Relaxed point defects in Ti2W2AlC3 (R-3m)

Each is one defect in a periodic cell, named by the atoms that it adds and removes. Nearby atoms may have rearranged, and its site needn't be the most stable one. Unless it was free, the lattice is the bulk crystal's, which may come from another functional.

One Al vacancy (Al17C54Ti36W36), relaxed in r2SCAN:
143
Lattice="4.502 7.7978 0 4.502 -7.7978 0 -1.5007 -16.4619 -23.7733" pbc="T T T"
Ti 1.501 -16.462 -23.765
Ti 4.502 -16.462 -23.765
Ti 0 -13.863 -23.765
Ti 6.002 -13.863 -23.765
Ti 1.501 -11.264 -23.765
Ti 4.502 -11.264 -23.765
Ti 3.001 -8.664 -23.767
Ti 3.001 -13.863 -23.75
C 3.001 -22.525 -22.487
C 1.496 -19.93 -22.482
C 4.506 -19.93 -22.482
C 0.001 -17.329 -22.487
C 3.001 -17.324 -22.482
C 6.001 -17.329 -22.487
C 1.486 -14.737 -22.477
C 4.516 -14.737 -22.476
C 3.001 -12.114 -22.476
W 3.002 -20.803 -21.256
W 1.493 -18.19 -21.256
W 4.51 -18.19 -21.257
W 0.004 -15.593 -21.268
W 5.999 -15.593 -21.268
W 3.001 -10.402 -21.268
W 3.001 -15.596 -21.249
W 1.5 -12.996 -21.249
W 4.502 -12.996 -21.249
Al 3.001 -19.061 -19.082
Al 1.423 -16.465 -19.083
Al 4.581 -16.465 -19.083
Al -0.042 -13.929 -19.083
Al 3.002 -13.862 -19.083
Al 6.045 -13.929 -19.083
Al 1.538 -11.194 -19.083
Al 4.465 -11.193 -19.083
W 3.001 -15.596 -16.922
W 1.501 -12.997 -16.922
W 4.502 -12.996 -16.922
W 0.008 -10.392 -16.914
W 3.002 -10.399 -16.902
W 5.994 -10.392 -16.914
W 1.499 -7.797 -16.902
W 4.503 -7.797 -16.902
W 3.001 -5.208 -16.914
C 3.002 -17.323 -15.703
C 1.487 -14.737 -15.709
C 4.517 -14.737 -15.708
C 0.005 -12.132 -15.703
C 3.002 -12.113 -15.708
C 5.999 -12.132 -15.703
C 1.5 -9.531 -15.696
C 4.503 -9.531 -15.696
C 3.002 -6.93 -15.696
Ti 3.002 -13.862 -14.427
Ti 1.5 -11.264 -14.415
Ti 4.503 -11.264 -14.414
Ti -0.001 -8.664 -14.415
Ti 3.002 -8.664 -14.412
Ti 6.004 -8.664 -14.415
Ti 1.5 -6.064 -14.414
Ti 4.503 -6.064 -14.415
Ti 3.002 -3.466 -14.412
C 3.002 -15.594 -13.159
C 1.502 -12.997 -13.159
C 4.501 -12.997 -13.159
C -0.001 -10.398 -13.159
C 3.001 -10.398 -13.157
C 6.004 -10.398 -13.159
C 1.5 -7.797 -13.157
C 4.503 -7.797 -13.157
C 3.002 -5.197 -13.159
Ti 4.501 -14.728 -11.895
Ti 3.002 -12.131 -11.895
Ti 6.002 -12.13 -11.893
Ti 1.501 -9.531 -11.891
Ti 4.503 -9.531 -11.891
Ti 7.503 -9.529 -11.893
Ti 3.002 -6.931 -11.891
Ti 6.004 -6.931 -11.895
Ti 4.503 -4.333 -11.893
C 4.502 -11.263 -10.624
C 3.001 -8.664 -10.624
C 6.003 -8.664 -10.624
C 1.501 -6.065 -10.624
C 4.502 -6.065 -10.624
C 7.503 -6.065 -10.625
C 3.001 -3.466 -10.623
C 6.002 -3.466 -10.624
C 4.502 -0.867 -10.624
Ti 4.502 -12.996 -9.368
Ti 3.001 -10.398 -9.368
Ti 6.003 -10.397 -9.368
Ti 1.5 -7.797 -9.368
Ti 4.503 -7.797 -9.368
Ti 7.503 -7.798 -9.368
Ti 3.001 -5.198 -9.368
Ti 6.003 -5.199 -9.368
Ti 4.502 -2.6 -9.369
C 4.502 -9.531 -8.082
C 3.001 -6.931 -8.082
C 6.003 -6.931 -8.083
C 1.5 -4.332 -8.083
C 4.502 -4.332 -8.083
C 7.503 -4.332 -8.083
C 3.001 -1.733 -8.083
C 6.003 -1.733 -8.082
C 4.502 0.866 -8.083
W 4.502 -11.263 -6.868
W 3.002 -8.664 -6.867
W 6.003 -8.664 -6.867
W 1.501 -6.065 -6.868
W 4.502 -6.065 -6.867
W 7.504 -6.065 -6.869
W 3.002 -3.465 -6.867
W 6.003 -3.465 -6.868
W 4.503 -0.866 -6.868
Al 4.501 -7.798 -4.688
Al 3 -5.198 -4.687
Al 6.004 -5.198 -4.687
Al 1.5 -2.601 -4.687
Al 4.502 -2.599 -4.686
Al 7.503 -2.6 -4.687
Al 3.002 0.001 -4.687
Al 6.002 0 -4.687
Al 4.502 2.599 -4.687
W 4.502 -6.065 -2.504
W 3.001 -3.466 -2.502
W 6.003 -3.466 -2.502
W 1.5 -0.866 -2.504
W 4.502 -0.866 -2.502
W 7.503 -0.867 -2.504
W 3.002 1.733 -2.502
W 6.001 1.733 -2.502
W 4.502 4.331 -2.502
C 4.502 -4.332 -1.275
C 3.002 -1.733 -1.275
C 6.002 -1.733 -1.275
C 1.502 0.867 -1.276
C 4.502 0.868 -1.274
C 7.503 0.867 -1.276
C 3.003 3.465 -1.274
C 6.001 3.465 -1.274
C 4.502 6.064 -1.276
Ti 4.502 -2.599 0
